Relaxed structures from a DFT study of these cases:
- the reaction Hf(NMe2)4 → C8H23HfN4* + H* (by C-H scission; Hf(NMe2)4 = tetrakis(dimethylamido)hafnium) at a full inhibitor layer of acetic acid (bound by AcOH → C2H3O2* + ½ H2; 7.6 per nm²), less one molecule per cell, on bare Ru(0001)
- the reaction Hf(NMe2)4 → Hf(NMe2)3* + NMe2* (Hf(NMe2)4 = tetrakis(dimethylamido)hafnium) at a full inhibitor layer of acetic acid (bound by AcOH → C2H3O2* + ½ H2; 7.6 per nm²), less one molecule per cell, on bare Ru(0001)
- tetrakis(dimethylamido)hafnium adsorbed on a full inhibitor layer of acetic acid (bound by AcOH → C2H3O2* + ½ H2; 7.6 per nm²), less one molecule per cell, on bare Ru(0001)
- the reaction [C2H3O2]* + Hf(NMe2)4 → NMe2* + [C2H3O2]Hf(NMe2)3* (Hf(NMe2)4 = tetrakis(dimethylamido)hafnium) at a full inhibitor layer of acetic acid (bound by AcOH → C2H3O2* + ½ H2; 7.6 per nm²), less one molecule per cell, on bare Ru(0001)
- the reaction Hf(NMe2)4 → C8H23HfN4* + H* (by C-H scission; Hf(NMe2)4 = tetrakis(dimethylamido)hafnium) at a full inhibitor layer of acetic acid (bound by AcOH → C2H3O2* + ½ H2; 7.6 per nm²) on bare Ru(0001)
- tetrakis(dimethylamido)hafnium adsorbed on a full inhibitor layer of acetic acid (bound by AcOH → C2H3O2* + ½ H2; 7.6 per nm²) on bare Ru(0001)
- the reaction Hf(NMe2)4 → Hf(NMe2)3* + NMe2* (Hf(NMe2)4 = tetrakis(dimethylamido)hafnium) at a full inhibitor layer of acetic acid (bound by AcOH → C2H3O2* + ½ H2; 7.6 per nm²) on bare Ru(0001)
- the reaction [C2H3O2]* + Hf(NMe2)4 → NMe2* + [C2H3O2]Hf(NMe2)3* (Hf(NMe2)4 = tetrakis(dimethylamido)hafnium) at a full inhibitor layer of acetic acid (bound by AcOH → C2H3O2* + ½ H2; 7.6 per nm²) on bare Ru(0001)

They can include metastable forms and reference structures, such as a clean host or a free molecule. Learned potentials proposed many of the starting structures, and made any amorphous part.

A slab (C30H57HfN4O22Ru100), relaxed in r2SCAN+rVV10 with the first 50 atoms held:
214
Lattice="13.485 0 0 -6.7425 11.6784 0 0 0 30" pbc="T T F"
Ru 0 1.557 6
Ru 2.697 1.557 6
Ru 5.394 1.557 6
Ru 8.091 1.557 6
Ru 10.788 1.557 6
Ru -1.349 3.893 6
Ru 1.348 3.893 6
Ru 4.045 3.893 6
Ru 6.742 3.893 6
Ru 9.439 3.893 6
Ru -2.697 6.229 6
Ru 0 6.229 6
Ru 2.697 6.229 6
Ru 5.394 6.229 6
Ru 8.091 6.229 6
Ru -4.046 8.564 6
Ru -1.349 8.564 6
Ru 1.348 8.564 6
Ru 4.045 8.564 6
Ru 6.742 8.564 6
Ru -5.394 10.9 6
Ru -2.697 10.9 6
Ru 0 10.9 6
Ru 2.697 10.9 6
Ru 5.394 10.9 6
Ru 1.348 0.779 8.126
Ru 4.045 0.779 8.126
Ru 6.742 0.779 8.126
Ru 9.439 0.779 8.126
Ru 12.136 0.779 8.126
Ru 0 3.114 8.126
Ru 2.697 3.114 8.126
Ru 5.394 3.114 8.126
Ru 8.091 3.114 8.126
Ru 10.788 3.114 8.126
Ru -1.349 5.45 8.126
Ru 1.348 5.45 8.126
Ru 4.045 5.45 8.126
Ru 6.742 5.45 8.126
Ru 9.439 5.45 8.126
Ru -2.697 7.786 8.126
Ru 0 7.786 8.126
Ru 2.697 7.786 8.126
Ru 5.394 7.786 8.126
Ru 8.091 7.786 8.126
Ru -4.046 10.121 8.126
Ru -1.349 10.121 8.126
Ru 1.348 10.121 8.126
Ru 4.045 10.121 8.126
Ru 6.742 10.121 8.126
Ru 4.049 3.887 10.244
Ru 2.687 6.226 10.241
Ru 5.387 6.224 10.239
Ru -4.041 8.557 10.247
Ru 4.043 8.567 10.24
Ru 6.746 8.562 10.243
Ru -5.395 10.901 10.244
Ru 5.394 10.909 10.241
Ru 0.005 1.562 10.252
Ru 2.702 1.552 10.257
Ru 5.401 1.552 10.26
Ru 8.091 1.555 10.262
Ru 10.793 1.561 10.261
Ru -1.347 3.892 10.26
Ru 1.35 3.895 10.255
Ru 6.749 3.894 10.259
Ru 9.441 3.89 10.269
Ru -2.705 6.227 10.256
Ru -0.006 6.23 10.254
Ru 8.091 6.223 10.253
Ru -1.351 8.566 10.26
Ru 1.349 8.567 10.251
Ru -2.697 10.896 10.263
Ru -0.005 10.897 10.263
Ru 2.699 10.902 10.261
Ru 1.352 0.739 12.291
Ru 6.775 0.749 12.302
Ru 4.073 0.789 12.305
Ru 9.488 0.792 12.308
Ru 12.147 0.771 12.291
Ru 0.038 3.11 12.3
Ru 2.682 3.12 12.287
Ru 5.395 3.092 12.288
Ru 8.099 3.125 12.306
Ru 10.82 3.139 12.309
Ru -1.371 5.445 12.288
Ru 4.04 5.45 12.259
Ru 1.337 5.48 12.292
Ru 6.687 5.478 12.309
Ru 9.39 5.456 12.319
Ru -2.71 7.792 12.297
Ru 0.023 7.774 12.291
Ru 2.735 7.804 12.278
Ru 5.421 7.799 12.254
Ru 8.07 7.794 12.281
Ru -4.086 10.123 12.301
Ru -1.37 10.094 12.315
Ru 1.34 10.131 12.297
Ru 4.067 10.096 12.298
Ru 6.731 10.087 12.264
H 6.736 8.545 13.386
O 4.092 5.466 14.305
O 1.39 0.533 14.376
O 6.971 0.569 14.37
O 12.026 0.732 14.362
O 9.78 0.842 14.387
O 4.245 0.945 14.392
O 5.344 2.902 14.351
O 0.269 3.086 14.377
O 2.513 3.132 14.358
O 8.139 3.298 14.368
O 11.002 3.339 14.406
O -1.464 5.335 14.357
O 9.105 5.334 14.426
O 6.328 5.578 14.435
O 1.29 5.688 14.367
O 0.167 7.629 14.36
O -2.658 7.946 14.362
O 2.96 7.943 14.361
O -1.489 9.872 14.398
O 4.102 9.872 14.418
O -4.237 10.27 14.411
O 1.302 10.28 14.377
C 10.912 0.837 14.939
C 4.873 1.892 14.937
C 1.397 3.093 14.937
C 5.172 5.492 14.94
C 0.764 6.68 14.932
C -2.057 8.892 14.945
C 0.823 11.298 14.944
C -1.957 4.345 14.953
C 8.564 4.322 14.96
C 3.518 8.895 14.96
H 6.71 9.75 15.009
C -4.726 11.294 14.965
H 8.617 8.293 15.403
H 7.363 7.044 15.528
C 7.948 7.774 16.093
C 6.542 9.678 16.08
C 10.947 0.958 16.441
C 5.102 1.829 16.425
C 1.42 3.086 16.442
C 5.031 5.426 16.436
C 0.84 6.733 16.435
C -2.043 8.807 16.447
C 0.965 11.384 16.439
C 8.389 4.314 16.459
C -1.902 4.396 16.457
C 3.53 8.796 16.465
C -4.55 11.447 16.45
H 3.109 0.333 16.612
H 6.062 2.293 16.649
H 5.913 10.422 16.553
H 7.806 0.747 16.739
H 11.9 1.387 16.746
H 7.35 4.553 16.674
H 3.995 5.63 16.699
H -1.714 7.808 16.732
H 4.136 7.933 16.745
H 5.106 0.796 16.763
H 10.12 1.576 16.785
H 0.547 2.566 16.834
H 2.329 2.611 16.803
H 8.593 3.315 16.846
H 1.411 4.12 16.79
H -0.878 4.194 16.768
H 5.274 4.415 16.761
H -2.174 5.399 16.788
H 1.822 6.392 16.763
H 8.558 7.237 16.822
H 0.649 7.745 16.786
H 2.52 8.625 16.827
N 7.069 8.729 16.79
H -3.059 8.946 16.821
H 1.829 10.813 16.767
H 1.358 0.332 16.86
H 4.317 2.377 16.95
H 10.929 3.658 16.908
H 9.03 5.046 16.942
H 0.083 6.071 16.856
H 5.706 6.121 16.94
H -1.388 9.558 16.883
H 3.939 9.69 16.929
H -4.451 10.482 16.944
H 0.073 10.968 16.911
H 4.091 11.649 16.892
H 12.906 0.383 18.689
H -2.939 7.437 18.717
H -5.798 11.191 18.82
H 4.189 6.173 18.881
H 9.03 6.557 18.882
Hf 7.013 8.554 18.953
H 4.33 7.917 19.058
H 6.157 4.751 19.25
C 6.747 11.399 19.342
C -3.822 7.315 19.357
H -2.848 9.825 19.379
N 6.099 6.843 19.506
C 4.648 6.961 19.49
N -4.539 8.57 19.523
N 6.028 10.169 19.634
H 4.101 11.03 19.671
C 6.509 5.527 19.944
H 7.594 5.454 20.01
C -3.68 9.602 20.062
H -4.237 10.524 20.233
H 0.252 0.274 20.258
H -3.492 6.908 20.322
C 4.775 10.436 20.305
H 4.228 6.896 20.504
H 4.266 9.51 20.569
H 6.095 5.294 20.935
H -3.245 9.294 21.023
H 4.938 11.004 21.23

A slab (C30H57HfN4O22Ru100), relaxed in r2SCAN+rVV10 with the first 50 atoms held:
214
Lattice="13.485 0 0 -6.7425 11.6784 0 0 0 30" pbc="T T F"
Ru 0 1.557 6
Ru 2.697 1.557 6
Ru 5.394 1.557 6
Ru 8.091 1.557 6
Ru 10.788 1.557 6
Ru -1.349 3.893 6
Ru 1.348 3.893 6
Ru 4.045 3.893 6
Ru 6.742 3.893 6
Ru 9.439 3.893 6
Ru -2.697 6.229 6
Ru 0 6.229 6
Ru 2.697 6.229 6
Ru 5.394 6.229 6
Ru 8.091 6.229 6
Ru -4.046 8.564 6
Ru -1.349 8.564 6
Ru 1.348 8.564 6
Ru 4.045 8.564 6
Ru 6.742 8.564 6
Ru -5.394 10.9 6
Ru -2.697 10.9 6
Ru 0 10.9 6
Ru 2.697 10.9 6
Ru 5.394 10.9 6
Ru 1.348 0.779 8.126
Ru 4.045 0.779 8.126
Ru 6.742 0.779 8.126
Ru 9.439 0.779 8.126
Ru 12.136 0.779 8.126
Ru 0 3.114 8.126
Ru 2.697 3.114 8.126
Ru 5.394 3.114 8.126
Ru 8.091 3.114 8.126
Ru 10.788 3.114 8.126
Ru -1.349 5.45 8.126
Ru 1.348 5.45 8.126
Ru 4.045 5.45 8.126
Ru 6.742 5.45 8.126
Ru 9.439 5.45 8.126
Ru -2.697 7.786 8.126
Ru 0 7.786 8.126
Ru 2.697 7.786 8.126
Ru 5.394 7.786 8.126
Ru 8.091 7.786 8.126
Ru -4.046 10.121 8.126
Ru -1.349 10.121 8.126
Ru 1.348 10.121 8.126
Ru 4.045 10.121 8.126
Ru 6.742 10.121 8.126
Ru 4.049 3.887 10.244
Ru 2.687 6.226 10.241
Ru 5.387 6.224 10.239
Ru -4.04 8.556 10.249
Ru 4.043 8.567 10.24
Ru 6.747 8.562 10.243
Ru -5.395 10.902 10.244
Ru 5.394 10.91 10.242
Ru 0.005 1.561 10.253
Ru 2.702 1.552 10.258
Ru 5.401 1.552 10.26
Ru 8.092 1.556 10.262
Ru 10.793 1.561 10.262
Ru -1.347 3.892 10.261
Ru 1.35 3.895 10.255
Ru 6.749 3.894 10.259
Ru 9.441 3.891 10.27
Ru -2.706 6.228 10.258
Ru -0.006 6.23 10.254
Ru 8.091 6.223 10.254
Ru -1.351 8.565 10.261
Ru 1.349 8.566 10.251
Ru -2.697 10.896 10.262
Ru -0.005 10.899 10.262
Ru 2.699 10.903 10.261
Ru 1.352 0.738 12.293
Ru 6.776 0.749 12.305
Ru 4.072 0.788 12.306
Ru 9.487 0.792 12.308
Ru 12.147 0.771 12.294
Ru 0.037 3.11 12.301
Ru 2.682 3.12 12.287
Ru 5.394 3.091 12.288
Ru 8.099 3.125 12.307
Ru 10.82 3.139 12.31
Ru -1.371 5.445 12.289
Ru 4.039 5.45 12.26
Ru 1.336 5.48 12.292
Ru 6.685 5.477 12.31
Ru 9.389 5.458 12.32
Ru -2.707 7.793 12.305
Ru 0.022 7.774 12.292
Ru 2.735 7.803 12.277
Ru 5.421 7.799 12.254
Ru 8.071 7.793 12.281
Ru -4.087 10.123 12.3
Ru -1.368 10.094 12.311
Ru 1.34 10.131 12.294
Ru 4.067 10.096 12.299
Ru 6.731 10.087 12.264
H 6.735 8.545 13.384
O 4.088 5.464 14.307
O 1.392 0.533 14.381
O 6.973 0.563 14.378
O 12.021 0.733 14.368
O 9.774 0.842 14.386
O 4.245 0.945 14.395
O 5.344 2.901 14.351
O 0.269 3.086 14.379
O 2.513 3.133 14.358
O 8.142 3.302 14.37
O 11.002 3.341 14.409
O -1.464 5.336 14.355
O 9.104 5.339 14.425
O 6.323 5.567 14.435
O 1.288 5.69 14.367
O 0.165 7.633 14.361
O 2.961 7.942 14.359
O -2.658 7.963 14.379
O -1.491 9.89 14.386
O 4.101 9.872 14.419
O -4.24 10.268 14.408
O 1.3 10.271 14.369
C 10.904 0.837 14.941
C 4.874 1.892 14.938
C 1.397 3.093 14.938
C 5.167 5.48 14.94
C 0.764 6.685 14.931
C -2.088 8.935 14.948
C 0.814 11.282 14.944
C -1.953 4.346 14.954
C 8.568 4.325 14.961
C 3.52 8.893 14.96
H 6.701 9.79 14.976
C -4.723 11.292 14.965
H 7.279 7.128 15.44
H 8.629 8.277 15.471
C 6.532 9.735 16.048
C 7.871 7.784 16.084
C 10.932 0.957 16.443
C 5.107 1.833 16.425
C 1.42 3.085 16.443
C 5.03 5.403 16.437
C 0.845 6.74 16.434
C 0.938 11.321 16.443
C 8.402 4.318 16.46
C -1.89 4.398 16.457
C 3.531 8.787 16.464
C -2.122 8.933 16.453
H 5.933 10.508 16.513
C -4.536 11.439 16.45
H 3.129 0.317 16.605
H 6.063 2.306 16.644
H 7.37 4.583 16.682
H 3.985 5.556 16.7
H 4.065 7.877 16.739
H 1.886 10.88 16.741
H 7.615 0.666 16.806
H 5.124 0.8 16.767
H 11.869 1.419 16.751
H 10.081 1.542 16.787
H 0.553 2.556 16.834
H 2.334 2.623 16.804
H 8.585 3.314 16.844
H 1.397 4.119 16.792
H -0.863 4.203 16.76
H 5.325 4.406 16.762
H -2.165 5.4 16.789
H 1.807 6.354 16.767
H 8.377 7.161 16.824
H 0.71 7.763 16.777
H -1.377 8.223 16.815
H -3.101 8.604 16.798
H 2.51 8.694 16.826
N 7.02 8.773 16.765
H -1.902 9.924 16.847
H 1.381 0.333 16.868
H 10.949 3.655 16.912
H 9.064 5.034 16.939
H 0.051 6.124 16.858
H 5.669 6.131 16.941
H 4.006 9.645 16.933
H -4.438 10.471 16.939
H 0.132 10.728 16.881
H 4.114 11.642 16.891
H 4.32 2.376 16.954
H 12.954 0.46 18.669
H -3.008 7.411 18.73
H 8.933 6.57 18.838
H -5.786 11.208 18.821
H 4.109 6.247 18.862
Hf 6.954 8.608 18.93
H 4.259 7.992 19.032
H 6.076 4.816 19.271
C -3.913 7.304 19.341
C 6.756 11.447 19.327
H -2.862 9.774 19.446
N 6.02 6.912 19.493
C 4.57 7.036 19.47
N -4.599 8.577 19.506
N 5.987 10.241 19.593
H 4.095 11.175 19.595
H 7.507 5.529 20.037
C 6.422 5.602 19.956
C -3.724 9.568 20.097
C 4.729 10.548 20.238
H 0.264 0.304 20.253
H -3.623 6.875 20.31
H -4.253 10.506 20.267
H 4.145 6.979 20.482
H 4.178 9.639 20.477
H 5.998 5.387 20.946
H -3.334 9.224 21.064
H 4.891 11.099 21.174

A slab (C30H57HfN4O22Ru100), relaxed in r2SCAN+rVV10 with the first 50 atoms held:
214
Lattice="13.485 0 0 -6.7425 11.6784 0 0 0 30" pbc="T T F"
Ru 0 1.557 6
Ru 2.697 1.557 6
Ru 5.394 1.557 6
Ru 8.091 1.557 6
Ru 10.788 1.557 6
Ru -1.349 3.893 6
Ru 1.348 3.893 6
Ru 4.045 3.893 6
Ru 6.742 3.893 6
Ru 9.439 3.893 6
Ru -2.697 6.229 6
Ru 0 6.229 6
Ru 2.697 6.229 6
Ru 5.394 6.229 6
Ru 8.091 6.229 6
Ru -4.046 8.564 6
Ru -1.349 8.564 6
Ru 1.348 8.564 6
Ru 4.045 8.564 6
Ru 6.742 8.564 6
Ru -5.394 10.9 6
Ru -2.697 10.9 6
Ru 0 10.9 6
Ru 2.697 10.9 6
Ru 5.394 10.9 6
Ru 1.348 0.779 8.126
Ru 4.045 0.779 8.126
Ru 6.742 0.779 8.126
Ru 9.439 0.779 8.126
Ru 12.136 0.779 8.126
Ru 0 3.114 8.126
Ru 2.697 3.114 8.126
Ru 5.394 3.114 8.126
Ru 8.091 3.114 8.126
Ru 10.788 3.114 8.126
Ru -1.349 5.45 8.126
Ru 1.348 5.45 8.126
Ru 4.045 5.45 8.126
Ru 6.742 5.45 8.126
Ru 9.439 5.45 8.126
Ru -2.697 7.786 8.126
Ru 0 7.786 8.126
Ru 2.697 7.786 8.126
Ru 5.394 7.786 8.126
Ru 8.091 7.786 8.126
Ru -4.046 10.121 8.126
Ru -1.349 10.121 8.126
Ru 1.348 10.121 8.126
Ru 4.045 10.121 8.126
Ru 6.742 10.121 8.126
Ru 8.091 1.548 10.248
Ru 0.002 1.565 10.245
Ru 5.387 6.226 10.244
Ru 4.042 8.567 10.242
Ru 6.767 8.552 10.241
Ru 5.39 10.906 10.243
Ru 2.702 1.562 10.259
Ru 5.396 1.559 10.259
Ru 10.79 1.563 10.259
Ru -1.35 3.893 10.256
Ru 1.349 3.9 10.261
Ru 4.045 3.894 10.261
Ru 6.74 3.895 10.252
Ru 9.442 3.889 10.257
Ru -2.713 6.23 10.265
Ru -0.002 6.229 10.254
Ru 2.694 6.217 10.269
Ru 8.093 6.234 10.271
Ru -4.054 8.553 10.265
Ru -1.353 8.564 10.252
Ru 1.354 8.562 10.251
Ru -5.394 10.9 10.25
Ru -2.702 10.899 10.258
Ru -0.005 10.896 10.253
Ru 2.696 10.902 10.257
Ru 5.409 7.793 12.225
Ru 6.731 10.108 12.245
Ru 6.77 0.747 12.292
Ru 1.349 0.758 12.281
Ru 4.064 0.79 12.3
Ru 9.483 0.79 12.308
Ru 12.14 0.771 12.28
Ru 0.026 3.115 12.292
Ru 2.672 3.134 12.302
Ru 5.387 3.094 12.298
Ru 8.084 3.097 12.26
Ru 10.81 3.137 12.306
Ru -1.377 5.445 12.286
Ru 9.386 5.424 12.325
Ru 1.329 5.48 12.312
Ru 4.082 5.456 12.304
Ru 6.698 5.477 12.282
Ru -2.69 7.801 12.305
Ru 0.018 7.781 12.278
Ru 2.736 7.797 12.29
Ru -4.085 10.14 12.303
Ru -1.371 10.106 12.287
Ru 1.333 10.134 12.291
Ru 4.045 10.099 12.286
Ru 8.085 7.779 12.407
H 5.62 8.172 14.22
O 12.03 0.708 14.331
O 8.044 3.123 14.293
O 5.336 5.641 14.276
O 0.134 7.676 14.334
H 6.56 9.721 14.255
O -1.482 9.974 14.349
O 1.349 0.571 14.354
O 6.934 0.57 14.353
O 9.785 0.827 14.404
O 4.191 0.939 14.38
O 5.284 2.904 14.378
O 0.217 3.084 14.363
O 2.458 3.148 14.389
O 10.986 3.319 14.406
O 8.999 5.146 14.422
O -1.52 5.335 14.353
O 1.196 5.707 14.406
O 2.932 7.932 14.382
N 7.708 7.889 14.391
O -2.536 7.996 14.359
O 4.002 9.899 14.39
O -4.264 10.318 14.403
O 1.266 10.282 14.372
C 6.55 8.645 14.635
C 10.924 0.762 14.936
C 4.791 1.891 14.944
C 1.329 3.072 14.947
C 8.5 4.103 14.93
C 0.65 6.709 14.944
C -2.008 8.987 14.927
C 0.746 11.282 14.936
C -1.987 4.333 14.952
C 3.446 8.927 14.964
C -4.844 11.289 14.954
H 3.018 5.858 15.334
H 9.314 7.016 15.407
C 5.113 5.608 15.495
C 8.475 7.672 15.583
H 6.324 8.774 15.707
H 3.542 4.34 15.991
C 3.74 5.413 16.01
H -4.639 8.615 15.999
C 11.04 0.745 16.436
C 4.939 1.836 16.439
C 8.437 3.938 16.421
O 6.064 5.728 16.378
C 0.576 6.782 16.445
H 7.834 7.196 16.355
C -1.991 9.017 16.429
C 0.771 11.334 16.438
C 1.303 2.99 16.45
C -1.93 4.4 16.454
C 3.496 8.89 16.464
C -4.939 11.316 16.457
H 11.647 1.596 16.743
H 5.984 2.012 16.693
H 9.045 3.072 16.687
H 7.406 3.706 16.693
H -0.446 6.554 16.745
H 4.838 11.522 16.726
H -5.957 11.58 16.748
H 2.471 0.41 16.838
H 7.891 0.629 16.752
H 4.621 0.872 16.831
H 0.438 2.417 16.776
H 2.216 2.536 16.828
H -0.888 4.436 16.762
H -2.413 5.324 16.779
H 0.785 7.801 16.764
H -2.465 8.132 16.845
H 4.414 8.384 16.78
H -0.959 9.078 16.768
H -2.507 9.916 16.771
H 1.386 10.537 16.848
H -0.248 11.234 16.81
H 10.07 0.775 16.928
H 4.348 2.627 16.897
H 11.07 3.551 16.921
H 1.231 4.001 16.858
H 8.782 4.823 16.946
H 1.26 6.088 16.926
H 2.661 8.325 16.868
H 3.507 9.897 16.871
H -4.657 10.362 16.893
H 3.633 5.807 17.022
H 7.301 9.011 17.826
H 5.819 9.943 18.006
H 3.966 4.035 18.315
Hf 6.467 6.181 18.328
H -3.17 6.739 18.511
H -4.412 7.994 18.539
C 6.475 9.218 18.509
N 5.758 8.003 18.844
N 8.381 6.064 19.023
C -4.076 7.081 19.034
H 9.751 4.45 19.079
H 3.922 8.98 19.208
C 4.282 4.064 19.355
H 6.888 9.707 19.403
N 5.4 4.963 19.528
H 8.105 4.05 19.586
C 8.869 4.832 19.615
H 4.536 3.04 19.663
C 4.62 8.286 19.698
H 4.078 7.369 19.933
H 3.42 4.384 19.959
H -3.777 7.344 20.06
H 4.936 8.754 20.641
H 9.161 4.978 20.666
C 5.77 5.078 20.932
H 6.598 5.782 21.065
H 6.084 4.11 21.347
H 4.925 5.443 21.533

A slab (C30H57HfN4O22Ru100), relaxed in r2SCAN+rVV10 with the first 50 atoms held:
214
Lattice="13.485 0 0 -6.7425 11.6784 0 0 0 30" pbc="T T F"
Ru 0 1.557 6
Ru 2.697 1.557 6
Ru 5.394 1.557 6
Ru 8.091 1.557 6
Ru 10.788 1.557 6
Ru -1.349 3.893 6
Ru 1.348 3.893 6
Ru 4.045 3.893 6
Ru 6.742 3.893 6
Ru 9.439 3.893 6
Ru -2.697 6.229 6
Ru 0 6.229 6
Ru 2.697 6.229 6
Ru 5.394 6.229 6
Ru 8.091 6.229 6
Ru -4.046 8.564 6
Ru -1.349 8.564 6
Ru 1.348 8.564 6
Ru 4.045 8.564 6
Ru 6.742 8.564 6
Ru -5.394 10.9 6
Ru -2.697 10.9 6
Ru 0 10.9 6
Ru 2.697 10.9 6
Ru 5.394 10.9 6
Ru 1.348 0.779 8.126
Ru 4.045 0.779 8.126
Ru 6.742 0.779 8.126
Ru 9.439 0.779 8.126
Ru 12.136 0.779 8.126
Ru 0 3.114 8.126
Ru 2.697 3.114 8.126
Ru 5.394 3.114 8.126
Ru 8.091 3.114 8.126
Ru 10.788 3.114 8.126
Ru -1.349 5.45 8.126
Ru 1.348 5.45 8.126
Ru 4.045 5.45 8.126
Ru 6.742 5.45 8.126
Ru 9.439 5.45 8.126
Ru -2.697 7.786 8.126
Ru 0 7.786 8.126
Ru 2.697 7.786 8.126
Ru 5.394 7.786 8.126
Ru 8.091 7.786 8.126
Ru -4.046 10.121 8.126
Ru -1.349 10.121 8.126
Ru 1.348 10.121 8.126
Ru 4.045 10.121 8.126
Ru 6.742 10.121 8.126
Ru 0 1.565 10.248
Ru 9.437 3.886 10.243
Ru 6.756 8.543 10.242
Ru 5.39 10.907 10.245
Ru 2.698 1.558 10.259
Ru 5.393 1.56 10.262
Ru 8.093 1.554 10.252
Ru 10.791 1.562 10.258
Ru -1.348 3.895 10.254
Ru 1.347 3.898 10.261
Ru 4.047 3.892 10.256
Ru 6.737 3.894 10.265
Ru -2.703 6.237 10.25
Ru 0.002 6.232 10.258
Ru 2.696 6.224 10.255
Ru 5.395 6.225 10.253
Ru 8.078 6.237 10.257
Ru -4.053 8.555 10.25
Ru -1.349 8.566 10.255
Ru 1.354 8.562 10.257
Ru 4.047 8.564 10.253
Ru -5.394 10.895 10.251
Ru -2.703 10.897 10.258
Ru -0.001 10.9 10.254
Ru 2.7 10.899 10.26
Ru 9.434 5.468 12.248
Ru 6.726 10.1 12.245
Ru 1.342 0.75 12.285
Ru 4.057 0.784 12.3
Ru 6.769 0.754 12.294
Ru 9.484 0.789 12.308
Ru 12.136 0.777 12.287
Ru 0.017 3.119 12.295
Ru 2.664 3.132 12.307
Ru 5.369 3.099 12.311
Ru 8.095 3.117 12.282
Ru 10.789 3.159 12.295
Ru 4.053 5.448 12.274
Ru 6.739 5.417 12.342
Ru -1.378 5.452 12.291
Ru 1.348 5.484 12.307
Ru -2.691 7.802 12.302
Ru 0.02 7.778 12.293
Ru 2.75 7.795 12.306
Ru 5.402 7.755 12.253
Ru -4.09 10.133 12.302
Ru -1.368 10.11 12.291
Ru 1.334 10.139 12.296
Ru 4.06 10.093 12.294
Ru 8.078 7.768 12.423
O 11.998 0.771 14.339
O 8.074 3.212 14.332
N 7.813 7.884 14.344
H 6.61 9.657 14.345
O 1.321 0.539 14.353
O 6.914 0.585 14.353
O 9.753 0.838 14.383
O 4.141 0.914 14.375
O 5.246 2.865 14.381
O 0.179 3.11 14.356
O 2.422 3.149 14.387
O 10.812 3.413 14.373
O 6.909 5.125 14.434
O -1.587 5.371 14.374
O 1.255 5.704 14.392
O 0.143 7.646 14.354
O -2.566 8.002 14.356
O 2.913 7.982 14.397
O 4.046 9.911 14.384
O -1.486 9.963 14.353
O -4.285 10.289 14.401
O 1.257 10.301 14.372
H 5.736 8.115 14.552
C 6.688 8.633 14.793
C 10.886 0.832 14.934
C 1.291 3.103 14.948
C -2.176 4.416 14.95
C -2.025 8.981 14.931
C 0.71 11.286 14.939
C 4.7 1.878 14.956
C 7.49 4.134 14.961
C 0.706 6.694 14.952
C 3.467 8.956 14.973
C -4.903 11.237 14.954
H 4.684 6.312 15.052
H 9.213 6.504 15.068
H 4.558 4.579 15.337
C 8.482 7.223 15.435
H 3.121 5.564 15.518
C 4.198 5.561 15.668
H 6.692 8.789 15.881
H -4.471 7.965 16.044
H 7.744 6.724 16.067
C 10.966 0.907 16.432
C 1.245 3.062 16.448
C -2.317 4.499 16.446
C -2.01 9.001 16.433
C -5.108 11.189 16.444
C 0.676 11.31 16.439
C 4.752 1.869 16.455
C 7.519 4.024 16.461
C 0.692 6.74 16.454
C 3.535 8.949 16.474
H 11.644 1.717 16.699
H 8.054 3.121 16.747
H -2.525 5.529 16.738
H -6.165 11.359 16.655
H 7.875 0.558 16.793
H 5.795 1.835 16.767
H 0.51 2.321 16.763
H 10.377 3.839 16.793
H 0.928 4.039 16.813
H 6.503 3.978 16.849
H -0.257 6.326 16.801
H 0.748 7.774 16.787
H -2.47 8.106 16.846
H 4.563 8.737 16.779
H -0.98 9.074 16.775
H -2.541 9.889 16.782
H -0.363 11.306 16.764
H 4.652 11.657 16.813
H 2.194 0.32 16.915
H 4.228 1.004 16.857
H 9.989 1.076 16.88
H 2.219 2.841 16.874
H 4.323 2.789 16.857
H -1.376 4.195 16.908
H 7.998 4.897 16.908
H 1.509 6.162 16.883
H 2.888 8.186 16.896
H 3.267 9.93 16.86
H -4.792 10.233 16.857
H 1.193 10.452 16.861
C 4.555 5.719 17.086
O 5.526 6.45 17.474
O 3.934 5.056 17.995
H 7.447 7.804 18.13
H 8.929 7.219 18.908
H 7.55 2.313 19.121
C 7.909 7.595 19.094
H 5.209 1.728 19.298
Hf 5.437 5.555 19.507
H 8.014 8.543 19.644
H 8.099 3.911 19.654
N 6.025 3.618 19.774
N 7.115 6.643 19.828
H 4.037 2.924 19.854
C 7.378 3.116 19.856
C 5.059 2.562 20.001
H 2.703 4.743 20.372
H 7.602 2.694 20.848
N 4.123 6.197 20.923
H 5.128 2.149 21.019
C 2.864 5.51 21.134
H 8.669 5.939 21.094
H 2.014 6.206 21.076
C 7.657 6.366 21.146
H 7.029 5.64 21.683
H 5.238 7.801 21.687
H 7.707 7.272 21.768
H 3.484 8.01 21.796
C 4.299 7.276 21.872
H 2.822 5.023 22.12
H 4.309 6.91 22.91
